Relaxed structures from a DFT study of these cases:
- RuO4 adsorbed on a full inhibitor layer of butylamine (bound by BuNH2 → C4H10N* + ½ H2; 2.5 per nm²) on bare Ru(0001)
- the reaction RuO4 → RuO3* + O* at a full inhibitor layer of butylamine (bound by BuNH2 → C4H10N* + ½ H2; 2.5 per nm²) on bare Ru(0001)
- RuO4 adsorbed on a full inhibitor layer of butylamine (bound by BuNH2 → C4H10N* + ½ H2; 2.5 per nm²), less one molecule per cell, on bare Ru(0001)

They can include metastable forms and reference structures, such as a clean host or a free molecule. Learned potentials proposed many of the starting structures, and made any amorphous part.

A slab (C12H30N3O4Ru101), relaxed in r2SCAN+rVV10 with the first 50 atoms held:
150
Lattice="13.485 0 0 -6.7425 11.6784 0 0 0 25" pbc="T T F"
Ru 0 1.557 6
Ru 2.697 1.557 6
Ru 5.394 1.557 6
Ru 8.091 1.557 6
Ru 10.788 1.557 6
Ru -1.349 3.893 6
Ru 1.348 3.893 6
Ru 4.045 3.893 6
Ru 6.742 3.893 6
Ru 9.439 3.893 6
Ru -2.697 6.229 6
Ru 0 6.229 6
Ru 2.697 6.229 6
Ru 5.394 6.229 6
Ru 8.091 6.229 6
Ru -4.046 8.564 6
Ru -1.349 8.564 6
Ru 1.348 8.564 6
Ru 4.045 8.564 6
Ru 6.742 8.564 6
Ru -5.394 10.9 6
Ru -2.697 10.9 6
Ru 0 10.9 6
Ru 2.697 10.9 6
Ru 5.394 10.9 6
Ru 1.348 0.779 8.126
Ru 4.045 0.779 8.126
Ru 6.742 0.779 8.126
Ru 9.439 0.779 8.126
Ru 12.136 0.779 8.126
Ru 0 3.114 8.126
Ru 2.697 3.114 8.126
Ru 5.394 3.114 8.126
Ru 8.091 3.114 8.126
Ru 10.788 3.114 8.126
Ru -1.349 5.45 8.126
Ru 1.348 5.45 8.126
Ru 4.045 5.45 8.126
Ru 6.742 5.45 8.126
Ru 9.439 5.45 8.126
Ru -2.697 7.786 8.126
Ru 0 7.786 8.126
Ru 2.697 7.786 8.126
Ru 5.394 7.786 8.126
Ru 8.091 7.786 8.126
Ru -4.046 10.121 8.126
Ru -1.349 10.121 8.126
Ru 1.348 10.121 8.126
Ru 4.045 10.121 8.126
Ru 6.742 10.121 8.126
Ru 5.397 1.555 10.249
Ru 10.791 1.55 10.243
Ru 1.353 3.882 10.213
Ru 6.746 3.896 10.235
Ru 9.43 3.896 10.25
Ru 5.405 6.227 10.243
Ru -1.341 8.565 10.247
Ru 1.34 8.566 10.249
Ru -5.395 10.892 10.249
Ru -2.695 10.904 10.227
Ru -0.001 10.903 10.247
Ru 5.394 10.908 10.242
Ru -0.01 1.55 10.255
Ru 2.705 1.56 10.269
Ru 8.094 1.562 10.262
Ru -1.343 3.906 10.272
Ru 4.039 3.893 10.251
Ru -2.695 6.232 10.261
Ru 0.013 6.218 10.279
Ru 2.69 6.216 10.262
Ru 8.08 6.217 10.252
Ru -4.048 8.566 10.256
Ru 4.044 8.562 10.264
Ru 6.738 8.559 10.26
Ru 2.698 10.907 10.252
Ru 1.337 0.739 12.336
Ru 4.036 0.806 12.289
Ru 6.743 0.785 12.347
Ru 9.438 0.785 12.298
Ru -0.064 3.06 12.323
Ru 2.777 3.066 12.335
Ru 5.363 3.135 12.284
Ru 8.093 3.107 12.286
Ru 10.796 3.093 12.288
Ru 4.083 5.487 12.291
Ru 9.431 5.45 12.328
Ru -2.71 7.822 12.278
Ru 2.728 7.792 12.296
Ru 5.372 7.795 12.293
Ru 8.082 7.809 12.289
Ru 0.017 7.852 12.35
Ru -4.058 10.115 12.282
Ru 1.403 10.132 12.287
Ru 4.041 10.098 12.293
Ru 6.737 10.083 12.289
Ru -1.383 10.159 12.335
Ru 12.128 0.779 12.365
Ru 6.741 5.446 12.398
Ru -1.395 5.457 12.373
Ru 1.408 5.474 12.399
O 1.36 3.767 13.504
O 0.12 7.982 14.326
O -1.276 5.437 14.367
C 12.221 0.59 14.531
N 6.541 0.711 14.518
N 1.207 0.822 14.526
H 10.887 3.038 14.526
H 5.036 3.381 14.527
N 9.378 5.608 14.48
H 8.253 7.38 14.521
C -1.464 10.311 14.482
H 4.448 0.655 14.591
C 6.916 5.648 14.572
Ru 0.378 6.209 14.618
H -2.565 8.477 14.593
H 10.075 0.566 14.744
H 5.616 11.186 14.687
H 1.975 1.412 14.838
H -3.212 5.991 14.792
H -0.519 9.845 14.785
H -3.571 9.9 14.81
H -5.337 11.554 14.84
H 7.344 0.189 14.864
H 6.614 1.656 14.884
H 9.349 4.661 14.851
H 6.089 6.31 14.861
C 5.3 0.056 14.981
H -0.106 2.374 14.96
H 7.478 3.593 15
C 8.201 6.36 14.954
C -0.062 1.295 15.127
C -2.585 9.474 15.078
C 10.944 0.988 15.278
C 6.791 4.364 15.398
C 10.748 2.483 15.475
C 5.387 3.794 15.491
O 1.524 5.674 15.735
H 9.742 2.7 15.845
H 4.659 4.563 15.761
H 8.268 6.496 16.048
H 5.242 0.12 16.081
H -0.019 1.14 16.22
H 11.469 2.915 16.171
H 5.32 2.99 16.231
H 10.936 0.508 16.27
H 7.14 4.574 16.424
C -2.504 9.247 16.589
H -1.542 8.798 16.846
H -3.296 8.574 16.927
H -2.605 10.179 17.149

A slab (C12H30N3O4Ru101), relaxed in r2SCAN+rVV10 with the first 50 atoms held:
150
Lattice="13.485 0 0 -6.7425 11.6784 0 0 0 25" pbc="T T F"
Ru 0 1.557 6
Ru 2.697 1.557 6
Ru 5.394 1.557 6
Ru 8.091 1.557 6
Ru 10.788 1.557 6
Ru -1.349 3.893 6
Ru 1.348 3.893 6
Ru 4.045 3.893 6
Ru 6.742 3.893 6
Ru 9.439 3.893 6
Ru -2.697 6.229 6
Ru 0 6.229 6
Ru 2.697 6.229 6
Ru 5.394 6.229 6
Ru 8.091 6.229 6
Ru -4.046 8.564 6
Ru -1.349 8.564 6
Ru 1.348 8.564 6
Ru 4.045 8.564 6
Ru 6.742 8.564 6
Ru -5.394 10.9 6
Ru -2.697 10.9 6
Ru 0 10.9 6
Ru 2.697 10.9 6
Ru 5.394 10.9 6
Ru 1.348 0.779 8.126
Ru 4.045 0.779 8.126
Ru 6.742 0.779 8.126
Ru 9.439 0.779 8.126
Ru 12.136 0.779 8.126
Ru 0 3.114 8.126
Ru 2.697 3.114 8.126
Ru 5.394 3.114 8.126
Ru 8.091 3.114 8.126
Ru 10.788 3.114 8.126
Ru -1.349 5.45 8.126
Ru 1.348 5.45 8.126
Ru 4.045 5.45 8.126
Ru 6.742 5.45 8.126
Ru 9.439 5.45 8.126
Ru -2.697 7.786 8.126
Ru 0 7.786 8.126
Ru 2.697 7.786 8.126
Ru 5.394 7.786 8.126
Ru 8.091 7.786 8.126
Ru -4.046 10.121 8.126
Ru -1.349 10.121 8.126
Ru 1.348 10.121 8.126
Ru 4.045 10.121 8.126
Ru 6.742 10.121 8.126
Ru 10.787 1.55 10.241
Ru -1.351 3.881 10.246
Ru 1.328 3.888 10.226
Ru 4.043 3.886 10.235
Ru 6.744 3.892 10.247
Ru -2.697 6.228 10.246
Ru 2.684 6.237 10.24
Ru 5.418 6.247 10.203
Ru 8.092 6.218 10.247
Ru -1.352 8.572 10.249
Ru -5.399 10.894 10.247
Ru -2.695 10.9 10.249
Ru -0.012 1.559 10.266
Ru 2.695 1.559 10.258
Ru 5.407 1.56 10.254
Ru 8.098 1.56 10.267
Ru 9.434 3.894 10.26
Ru 0.005 6.222 10.255
Ru -4.049 8.559 10.252
Ru 1.366 8.567 10.251
Ru 4.038 8.562 10.258
Ru 6.742 8.567 10.262
Ru -0.009 10.895 10.258
Ru 2.697 10.903 10.251
Ru 5.395 10.912 10.252
Ru 1.335 0.751 12.332
Ru 4.041 0.767 12.274
Ru 6.766 0.76 12.346
Ru 9.452 0.769 12.295
Ru -0.022 3.139 12.322
Ru 5.336 3.121 12.334
Ru 8.093 3.106 12.296
Ru 10.809 3.107 12.289
Ru -1.369 5.461 12.28
Ru 4.104 5.481 12.26
Ru 9.468 5.457 12.338
Ru -2.668 7.787 12.278
Ru -0.031 7.773 12.274
Ru 5.395 7.799 12.285
Ru 8.068 7.796 12.294
Ru -4.053 10.095 12.293
Ru 1.384 10.125 12.293
Ru 4.028 10.08 12.298
Ru 6.728 10.089 12.292
Ru 12.129 0.779 12.371
Ru 2.764 3.041 12.378
Ru 1.291 5.544 12.419
Ru 6.759 5.453 12.363
Ru 2.686 7.773 12.422
Ru -1.359 10.115 12.369
O 1.457 3.914 13.72
O 4.041 3.036 13.982
O 2.053 6.605 13.982
Ru 3.153 4.904 14.382
C 12.294 0.574 14.532
N 6.674 0.706 14.518
N 1.271 0.874 14.51
C 6.982 5.498 14.528
N 9.427 5.674 14.505
H 8.148 7.337 14.535
C -1.127 10.157 14.529
H 10.765 2.919 14.587
H -3.966 9.891 14.587
H 7.777 3.473 14.684
H -0.098 9.783 14.678
H 5.746 11.174 14.671
H 7.57 0.34 14.834
H 4.642 0.407 14.82
H 10.163 0.426 14.816
H 2.029 1.493 14.797
H 6.605 1.665 14.848
H -3.24 6.206 14.791
H -0.084 2.398 14.924
H 6.039 3.635 14.939
H 9.517 4.75 14.923
H 6.078 6.012 14.87
H -2.063 8.249 14.87
H -5.244 11.622 14.85
C 8.176 6.314 14.962
C -0.007 1.324 15.11
C -1.164 11.57 15.078
C 6.997 4.108 15.168
C 11.022 0.892 15.326
C -2.038 9.24 15.35
C 10.743 2.371 15.548
C -3.458 9.741 15.559
O 4.04 5.36 15.75
H 9.756 2.525 15.994
H 8.207 6.454 16.055
H -4.062 9.022 16.116
H -3.478 10.689 16.104
H 0.047 1.189 16.205
H 11.486 2.842 16.196
H -1.093 11.572 16.181
H 11.078 0.404 16.312
H -1.585 9.08 16.341
C 7.199 4.083 16.686
H 8.188 4.435 16.992
H 7.083 3.068 17.077
H 6.448 4.713 17.167

A slab (C12H30N3O4Ru101), relaxed in r2SCAN+rVV10 with the first 50 atoms held:
150
Lattice="13.485 0 0 -6.7425 11.6784 0 0 0 25" pbc="T T F"
Ru 0 1.557 6
Ru 2.697 1.557 6
Ru 5.394 1.557 6
Ru 8.091 1.557 6
Ru 10.788 1.557 6
Ru -1.349 3.893 6
Ru 1.348 3.893 6
Ru 4.045 3.893 6
Ru 6.742 3.893 6
Ru 9.439 3.893 6
Ru -2.697 6.229 6
Ru 0 6.229 6
Ru 2.697 6.229 6
Ru 5.394 6.229 6
Ru 8.091 6.229 6
Ru -4.046 8.564 6
Ru -1.349 8.564 6
Ru 1.348 8.564 6
Ru 4.045 8.564 6
Ru 6.742 8.564 6
Ru -5.394 10.9 6
Ru -2.697 10.9 6
Ru 0 10.9 6
Ru 2.697 10.9 6
Ru 5.394 10.9 6
Ru 1.348 0.779 8.126
Ru 4.045 0.779 8.126
Ru 6.742 0.779 8.126
Ru 9.439 0.779 8.126
Ru 12.136 0.779 8.126
Ru 0 3.114 8.126
Ru 2.697 3.114 8.126
Ru 5.394 3.114 8.126
Ru 8.091 3.114 8.126
Ru 10.788 3.114 8.126
Ru -1.349 5.45 8.126
Ru 1.348 5.45 8.126
Ru 4.045 5.45 8.126
Ru 6.742 5.45 8.126
Ru 9.439 5.45 8.126
Ru -2.697 7.786 8.126
Ru 0 7.786 8.126
Ru 2.697 7.786 8.126
Ru 5.394 7.786 8.126
Ru 8.091 7.786 8.126
Ru -4.046 10.121 8.126
Ru -1.349 10.121 8.126
Ru 1.348 10.121 8.126
Ru 4.045 10.121 8.126
Ru 6.742 10.121 8.126
Ru -0.015 1.55 10.234
Ru 2.696 1.554 10.247
Ru 10.783 1.552 10.242
Ru -1.356 3.893 10.241
Ru 1.349 3.894 10.245
Ru 6.74 3.91 10.245
Ru -2.681 6.228 10.239
Ru 2.697 6.242 10.233
Ru -4.044 8.573 10.248
Ru 1.359 8.563 10.243
Ru -5.395 10.894 10.237
Ru -2.691 10.903 10.228
Ru 2.704 10.905 10.248
Ru 5.392 10.905 10.247
Ru 5.396 1.56 10.281
Ru 8.087 1.563 10.272
Ru 4.042 3.894 10.26
Ru 9.437 3.898 10.254
Ru 0.005 6.223 10.259
Ru 5.39 6.221 10.253
Ru 8.089 6.218 10.254
Ru -1.343 8.581 10.25
Ru 4.04 8.566 10.255
Ru 6.742 8.558 10.257
Ru -0.008 10.909 10.253
Ru 1.304 0.743 12.296
Ru 4.016 0.752 12.343
Ru 9.455 0.787 12.287
Ru -0.043 3.145 12.272
Ru 2.591 3.089 12.339
Ru 8.12 3.112 12.299
Ru 10.79 3.105 12.29
Ru -1.309 5.44 12.28
Ru 1.34 5.453 12.294
Ru 9.511 5.487 12.328
Ru 0.005 7.744 12.291
Ru -2.675 7.821 12.261
Ru 2.741 7.756 12.292
Ru 5.379 7.811 12.293
Ru 8.094 7.821 12.289
Ru -4.021 10.086 12.281
Ru 1.353 10.11 12.316
Ru 4.061 10.088 12.293
Ru 6.741 10.075 12.282
Ru 6.763 0.811 12.354
Ru 12.12 0.774 12.359
Ru 5.439 3.152 12.42
Ru 4.034 5.508 12.367
Ru 6.842 5.488 12.391
Ru -1.269 10.078 12.375
O 4.72 4.45 13.894
H 1.059 9.95 14.144
O 3.923 0.935 14.248
C -0.11 9.891 14.23
O 2.462 3.254 14.266
N 1.202 0.646 14.445
H -0.02 7.692 14.418
N 6.905 0.644 14.539
C 12.243 0.607 14.519
C 7.265 5.536 14.538
N 9.656 5.848 14.476
H 8.313 7.461 14.527
H 10.887 3.069 14.573
H 8.358 3.649 14.622
H 7.904 0.684 14.728
H 2.079 1.078 14.747
Ru 4.233 2.771 14.702
H -3.032 6.443 14.683
H 5.614 11.199 14.672
H -5.49 11.343 14.712
H 10.113 0.645 14.822
H 0.06 2.335 14.818
H 6.637 3.528 14.866
H 9.825 4.963 14.947
H 6.318 5.934 14.92
H -2.422 8.47 14.855
H 6.481 1.446 15.008
C 8.394 6.443 14.957
C -0.271 8.593 15.029
C 0.017 1.263 15.052
C 7.492 4.142 15.118
C -0.403 11.092 15.119
H -1.476 11.256 15.22
C 11.016 1.034 15.323
C 10.879 2.531 15.541
C -1.65 8.4 15.636
H 0.487 8.564 15.826
H 8.436 6.588 16.049
H 9.947 2.772 16.055
H 11.708 2.937 16.125
H -1.719 7.431 16.138
H 0.016 10.936 16.127
H 0.077 1.176 16.152
O 5.001 2.523 16.208
H 11.039 0.545 16.31
H -1.877 9.172 16.374
C 7.671 4.08 16.637
H 7.687 3.044 16.982
H 8.59 4.562 16.982
H 6.826 4.567 17.128

A slab (C12H30N3O4Ru101), relaxed in r2SCAN+rVV10 with the first 50 atoms held:
150
Lattice="13.485 0 0 -6.7425 11.6784 0 0 0 25" pbc="T T F"
Ru 0 1.557 6
Ru 2.697 1.557 6
Ru 5.394 1.557 6
Ru 8.091 1.557 6
Ru 10.788 1.557 6
Ru -1.349 3.893 6
Ru 1.348 3.893 6
Ru 4.045 3.893 6
Ru 6.742 3.893 6
Ru 9.439 3.893 6
Ru -2.697 6.229 6
Ru 0 6.229 6
Ru 2.697 6.229 6
Ru 5.394 6.229 6
Ru 8.091 6.229 6
Ru -4.046 8.564 6
Ru -1.349 8.564 6
Ru 1.348 8.564 6
Ru 4.045 8.564 6
Ru 6.742 8.564 6
Ru -5.394 10.9 6
Ru -2.697 10.9 6
Ru 0 10.9 6
Ru 2.697 10.9 6
Ru 5.394 10.9 6
Ru 1.348 0.779 8.126
Ru 4.045 0.779 8.126
Ru 6.742 0.779 8.126
Ru 9.439 0.779 8.126
Ru 12.136 0.779 8.126
Ru 0 3.114 8.126
Ru 2.697 3.114 8.126
Ru 5.394 3.114 8.126
Ru 8.091 3.114 8.126
Ru 10.788 3.114 8.126
Ru -1.349 5.45 8.126
Ru 1.348 5.45 8.126
Ru 4.045 5.45 8.126
Ru 6.742 5.45 8.126
Ru 9.439 5.45 8.126
Ru -2.697 7.786 8.126
Ru 0 7.786 8.126
Ru 2.697 7.786 8.126
Ru 5.394 7.786 8.126
Ru 8.091 7.786 8.126
Ru -4.046 10.121 8.126
Ru -1.349 10.121 8.126
Ru 1.348 10.121 8.126
Ru 4.045 10.121 8.126
Ru 6.742 10.121 8.126
Ru -0.016 1.552 10.238
Ru 2.699 1.555 10.242
Ru 10.784 1.558 10.23
Ru -1.359 3.891 10.24
Ru 1.353 3.894 10.238
Ru 6.739 3.912 10.248
Ru -2.676 6.23 10.238
Ru 2.697 6.242 10.233
Ru -4.045 8.573 10.246
Ru -1.341 8.579 10.249
Ru 1.359 8.559 10.24
Ru -5.393 10.895 10.25
Ru -2.694 10.9 10.231
Ru 5.393 10.905 10.241
Ru 5.401 1.557 10.277
Ru 8.086 1.562 10.272
Ru 4.048 3.894 10.259
Ru 9.444 3.897 10.252
Ru 0.007 6.222 10.259
Ru 5.392 6.226 10.255
Ru 8.09 6.219 10.26
Ru 4.043 8.562 10.253
Ru 6.747 8.557 10.257
Ru -0.008 10.908 10.251
Ru 2.703 10.906 10.254
Ru 1.321 0.777 12.295
Ru 4.023 0.755 12.341
Ru 9.463 0.798 12.279
Ru -0.058 3.144 12.273
Ru 2.601 3.097 12.329
Ru 8.137 3.114 12.309
Ru 10.818 3.077 12.287
Ru -1.306 5.428 12.279
Ru 1.344 5.446 12.291
Ru 9.522 5.487 12.316
Ru 0.007 7.742 12.291
Ru 2.738 7.742 12.29
Ru -2.681 7.823 12.262
Ru 5.39 7.783 12.293
Ru 8.1 7.814 12.288
Ru -4.007 10.078 12.286
Ru 1.345 10.103 12.307
Ru 4.036 10.09 12.298
Ru 6.728 10.114 12.326
Ru 12.139 0.72 12.365
Ru 6.765 0.8 12.35
Ru 5.433 3.146 12.408
Ru 4.041 5.513 12.369
Ru 6.853 5.486 12.402
Ru -1.274 10.073 12.374
O 4.734 4.45 13.888
H 1.063 9.939 14.131
O 3.944 0.937 14.241
C -0.107 9.873 14.221
H 6.493 10.434 14.184
C 5.813 11.377 14.242
O 2.476 3.271 14.277
H 8.47 3.509 14.378
H -0.021 7.668 14.398
H 4.002 10.14 14.437
N 6.906 0.624 14.534
N 1.248 0.817 14.451
C 7.338 5.384 14.537
N 9.713 5.788 14.469
H 8.311 7.333 14.646
H 7.904 0.666 14.727
H 1.653 1.741 14.668
Ru 4.254 2.764 14.698
H -2.998 6.413 14.675
H 1.924 0.128 14.768
H 10.096 0.917 14.798
H 6.747 3.356 14.756
H 9.949 4.892 14.888
H -2.413 8.465 14.885
H 6.477 1.419 15.008
C 7.625 3.952 14.977
H 6.382 5.708 14.962
C 8.439 6.299 15.01
C -0.257 8.571 15.015
C 4.615 10.853 15.04
C -0.065 0.636 15.08
C -0.397 11.07 15.115
H -0.54 1.618 15.153
H -1.47 11.232 15.223
C 10.439 0.247 15.602
C -1.625 8.378 15.648
H 0.516 8.534 15.798
H 4.981 10.221 15.865
H 0.06 0.247 16.105
H 8.492 6.358 16.11
H -1.69 7.402 16.137
H 0.028 10.914 16.121
H 2.829 11.473 16.093
O 5.057 2.547 16.191
H 10.949 0.871 16.34
H -1.829 9.139 16.404
C 7.971 3.735 16.454
H 8.058 2.668 16.674
H 8.911 4.208 16.75
H 7.172 4.132 17.082

A slab (C12H30N3Ru100), relaxed in r2SCAN+rVV10 with the first 50 atoms held:
145
Lattice="13.485 0 0 -6.7425 11.6784 0 0 0 25" pbc="T T F"
Ru 0 1.557 6
Ru 2.697 1.557 6
Ru 5.394 1.557 6
Ru 8.091 1.557 6
Ru 10.788 1.557 6
Ru -1.349 3.893 6
Ru 1.348 3.893 6
Ru 4.045 3.893 6
Ru 6.742 3.893 6
Ru 9.439 3.893 6
Ru -2.697 6.229 6
Ru 0 6.229 6
Ru 2.697 6.229 6
Ru 5.394 6.229 6
Ru 8.091 6.229 6
Ru -4.046 8.564 6
Ru -1.349 8.564 6
Ru 1.348 8.564 6
Ru 4.045 8.564 6
Ru 6.742 8.564 6
Ru -5.394 10.9 6
Ru -2.697 10.9 6
Ru 0 10.9 6
Ru 2.697 10.9 6
Ru 5.394 10.9 6
Ru 1.348 0.779 8.126
Ru 4.045 0.779 8.126
Ru 6.742 0.779 8.126
Ru 9.439 0.779 8.126
Ru 12.136 0.779 8.126
Ru 0 3.114 8.126
Ru 2.697 3.114 8.126
Ru 5.394 3.114 8.126
Ru 8.091 3.114 8.126
Ru 10.788 3.114 8.126
Ru -1.349 5.45 8.126
Ru 1.348 5.45 8.126
Ru 4.045 5.45 8.126
Ru 6.742 5.45 8.126
Ru 9.439 5.45 8.126
Ru -2.697 7.786 8.126
Ru 0 7.786 8.126
Ru 2.697 7.786 8.126
Ru 5.394 7.786 8.126
Ru 8.091 7.786 8.126
Ru -4.046 10.121 8.126
Ru -1.349 10.121 8.126
Ru 1.348 10.121 8.126
Ru 4.045 10.121 8.126
Ru 6.742 10.121 8.126
Ru 2.707 1.56 10.249
Ru 10.789 1.559 10.235
Ru -1.349 3.893 10.245
Ru 1.351 3.888 10.247
Ru 6.745 3.904 10.228
Ru 5.398 6.232 10.245
Ru 1.352 8.557 10.245
Ru -2.701 10.901 10.222
Ru 5.394 10.909 10.245
Ru -0.007 1.556 10.253
Ru 5.391 1.551 10.26
Ru 8.091 1.555 10.261
Ru 4.046 3.895 10.251
Ru 9.441 3.895 10.253
Ru -2.686 6.225 10.253
Ru 0.003 6.219 10.259
Ru 2.695 6.23 10.255
Ru 8.09 6.224 10.251
Ru -4.047 8.567 10.25
Ru -1.351 8.572 10.252
Ru 4.045 8.562 10.261
Ru 6.747 8.558 10.262
Ru -5.391 10.901 10.258
Ru -0.011 10.899 10.252
Ru 2.698 10.901 10.258
Ru 1.38 0.798 12.326
Ru 4.049 0.78 12.289
Ru 6.737 0.805 12.346
Ru 9.462 0.811 12.287
Ru -0.018 3.142 12.296
Ru 2.726 3.127 12.296
Ru 5.373 3.125 12.283
Ru 8.117 3.101 12.279
Ru 10.812 3.083 12.295
Ru -1.323 5.424 12.3
Ru 1.361 5.421 12.312
Ru 4.023 5.454 12.297
Ru 9.456 5.454 12.34
Ru 0.001 7.731 12.294
Ru -2.701 7.805 12.288
Ru 2.718 7.755 12.298
Ru 5.375 7.774 12.293
Ru 8.108 7.805 12.293
Ru -4.001 10.096 12.292
Ru 1.333 10.112 12.319
Ru 4.032 10.094 12.304
Ru 6.732 10.119 12.331
Ru 12.151 0.725 12.373
Ru 6.744 5.451 12.364
Ru -1.3 10.09 12.378
H 0.957 10.017 14.175
H 6.518 10.464 14.195
C -0.205 9.931 14.25
C 5.859 11.421 14.262
N 6.783 0.691 14.533
N 1.344 0.754 14.512
C 6.842 5.463 14.532
N 9.322 5.525 14.516
H -0.029 7.751 14.454
H 4.057 10.188 14.472
H 5.767 3.621 14.702
H 8.103 7.21 14.693
H 7.77 0.755 14.769
H 10.115 0.942 14.804
H 1.846 1.573 14.845
H 9.391 4.561 14.837
H 5.984 6.076 14.838
H -2.484 8.343 14.785
H -4.843 11.614 14.751
H 6.33 1.52 14.903
H 7.505 3.422 14.857
H -3.334 6.006 14.853
C 8.09 6.163 15.035
C -0.003 0.661 15.107
H -0.423 1.669 15.133
C -0.353 8.634 15.054
C 4.664 10.905 15.072
C -0.541 11.145 15.115
C 6.666 4.077 15.155
H -1.623 11.284 15.164
C 10.484 0.303 15.62
C -1.744 8.361 15.6
H 0.368 8.644 15.888
H 5.033 10.285 15.905
H 0.073 0.293 16.145
H 8.137 6.193 16.137
H -1.768 7.403 16.124
H -0.165 11.009 16.145
H 2.89 11.532 16.14
H 11.002 0.955 16.328
H -2.064 9.135 16.303
C 6.504 4.057 16.677
H 6.301 3.046 17.042
H 5.669 4.694 16.978
H 7.397 4.414 17.193

A slab (C12H30N3Ru100), relaxed in r2SCAN+rVV10 with the first 50 atoms held:
145
Lattice="13.485 0 0 -6.7425 11.6784 0 0 0 25" pbc="T T F"
Ru 0 1.557 6
Ru 2.697 1.557 6
Ru 5.394 1.557 6
Ru 8.091 1.557 6
Ru 10.788 1.557 6
Ru -1.349 3.893 6
Ru 1.348 3.893 6
Ru 4.045 3.893 6
Ru 6.742 3.893 6
Ru 9.439 3.893 6
Ru -2.697 6.229 6
Ru 0 6.229 6
Ru 2.697 6.229 6
Ru 5.394 6.229 6
Ru 8.091 6.229 6
Ru -4.046 8.564 6
Ru -1.349 8.564 6
Ru 1.348 8.564 6
Ru 4.045 8.564 6
Ru 6.742 8.564 6
Ru -5.394 10.9 6
Ru -2.697 10.9 6
Ru 0 10.9 6
Ru 2.697 10.9 6
Ru 5.394 10.9 6
Ru 1.348 0.779 8.126
Ru 4.045 0.779 8.126
Ru 6.742 0.779 8.126
Ru 9.439 0.779 8.126
Ru 12.136 0.779 8.126
Ru 0 3.114 8.126
Ru 2.697 3.114 8.126
Ru 5.394 3.114 8.126
Ru 8.091 3.114 8.126
Ru 10.788 3.114 8.126
Ru -1.349 5.45 8.126
Ru 1.348 5.45 8.126
Ru 4.045 5.45 8.126
Ru 6.742 5.45 8.126
Ru 9.439 5.45 8.126
Ru -2.697 7.786 8.126
Ru 0 7.786 8.126
Ru 2.697 7.786 8.126
Ru 5.394 7.786 8.126
Ru 8.091 7.786 8.126
Ru -4.046 10.121 8.126
Ru -1.349 10.121 8.126
Ru 1.348 10.121 8.126
Ru 4.045 10.121 8.126
Ru 6.742 10.121 8.126
Ru -0.005 1.552 10.249
Ru 10.788 1.55 10.245
Ru -1.347 3.894 10.246
Ru 6.744 3.902 10.229
Ru 5.397 6.228 10.242
Ru 8.088 6.222 10.247
Ru 1.355 8.559 10.248
Ru -2.698 10.902 10.221
Ru 5.393 10.908 10.249
Ru 2.701 1.555 10.255
Ru 5.387 1.551 10.259
Ru 8.093 1.554 10.264
Ru 1.349 3.889 10.251
Ru 4.043 3.895 10.253
Ru 9.436 3.897 10.255
Ru -2.689 6.225 10.252
Ru 0.002 6.22 10.26
Ru 2.696 6.231 10.256
Ru -4.046 8.567 10.252
Ru -1.353 8.574 10.252
Ru 4.042 8.565 10.261
Ru 6.743 8.559 10.261
Ru -5.392 10.901 10.251
Ru -0.012 10.898 10.253
Ru 2.699 10.9 10.254
Ru 1.359 0.78 12.34
Ru 4.042 0.78 12.293
Ru 6.731 0.804 12.346
Ru 9.46 0.788 12.292
Ru 0.001 3.147 12.291
Ru 2.725 3.125 12.297
Ru 5.366 3.124 12.282
Ru 8.102 3.102 12.281
Ru 10.793 3.107 12.29
Ru -1.322 5.435 12.297
Ru 1.362 5.43 12.315
Ru 4.024 5.448 12.298
Ru 9.457 5.46 12.347
Ru 0 7.733 12.294
Ru -2.698 7.806 12.285
Ru 2.724 7.768 12.302
Ru 5.375 7.8 12.295
Ru 8.096 7.815 12.293
Ru -4.02 10.103 12.295
Ru 1.341 10.118 12.325
Ru 4.059 10.092 12.299
Ru 6.747 10.08 12.291
Ru 12.13 0.777 12.371
Ru 6.742 5.449 12.365
Ru -1.294 10.089 12.375
H 0.954 10.018 14.184
C -0.206 9.929 14.253
C 12.273 0.609 14.535
N 6.772 0.689 14.534
N 1.244 0.787 14.516
C 6.876 5.453 14.532
N 9.34 5.596 14.519
H -0.035 7.749 14.453
H 10.818 2.994 14.601
H 8.069 7.255 14.644
H 7.611 3.413 14.698
H 5.703 11.208 14.685
H 10.143 0.517 14.815
H 7.761 0.749 14.765
H 2.055 1.307 14.84
H 5.865 3.59 14.781
H -3.331 6.119 14.833
H -2.49 8.36 14.782
H -5.372 11.496 14.801
H 6.324 1.519 14.909
H -0.023 2.403 14.852
H 9.436 4.654 14.891
H 5.99 6.007 14.867
C 8.091 6.217 15.017
C -0.002 1.331 15.095
C 6.807 4.047 15.129
C -0.357 8.631 15.054
C -0.552 11.143 15.115
H -1.636 11.279 15.155
C 11.012 0.958 15.332
C 10.774 2.443 15.558
C -1.75 8.361 15.596
H 0.363 8.638 15.888
H 9.792 2.623 16.006
H 8.134 6.285 16.117
H -1.781 7.397 16.11
H -0.184 11.009 16.147
H 0.04 1.246 16.197
H 11.531 2.888 16.209
H 11.053 0.464 16.316
H -2.063 9.129 16.309
C 6.869 3.963 16.657
H 6.711 2.939 17.007
H 7.836 4.289 17.047
H 6.1 4.594 17.108
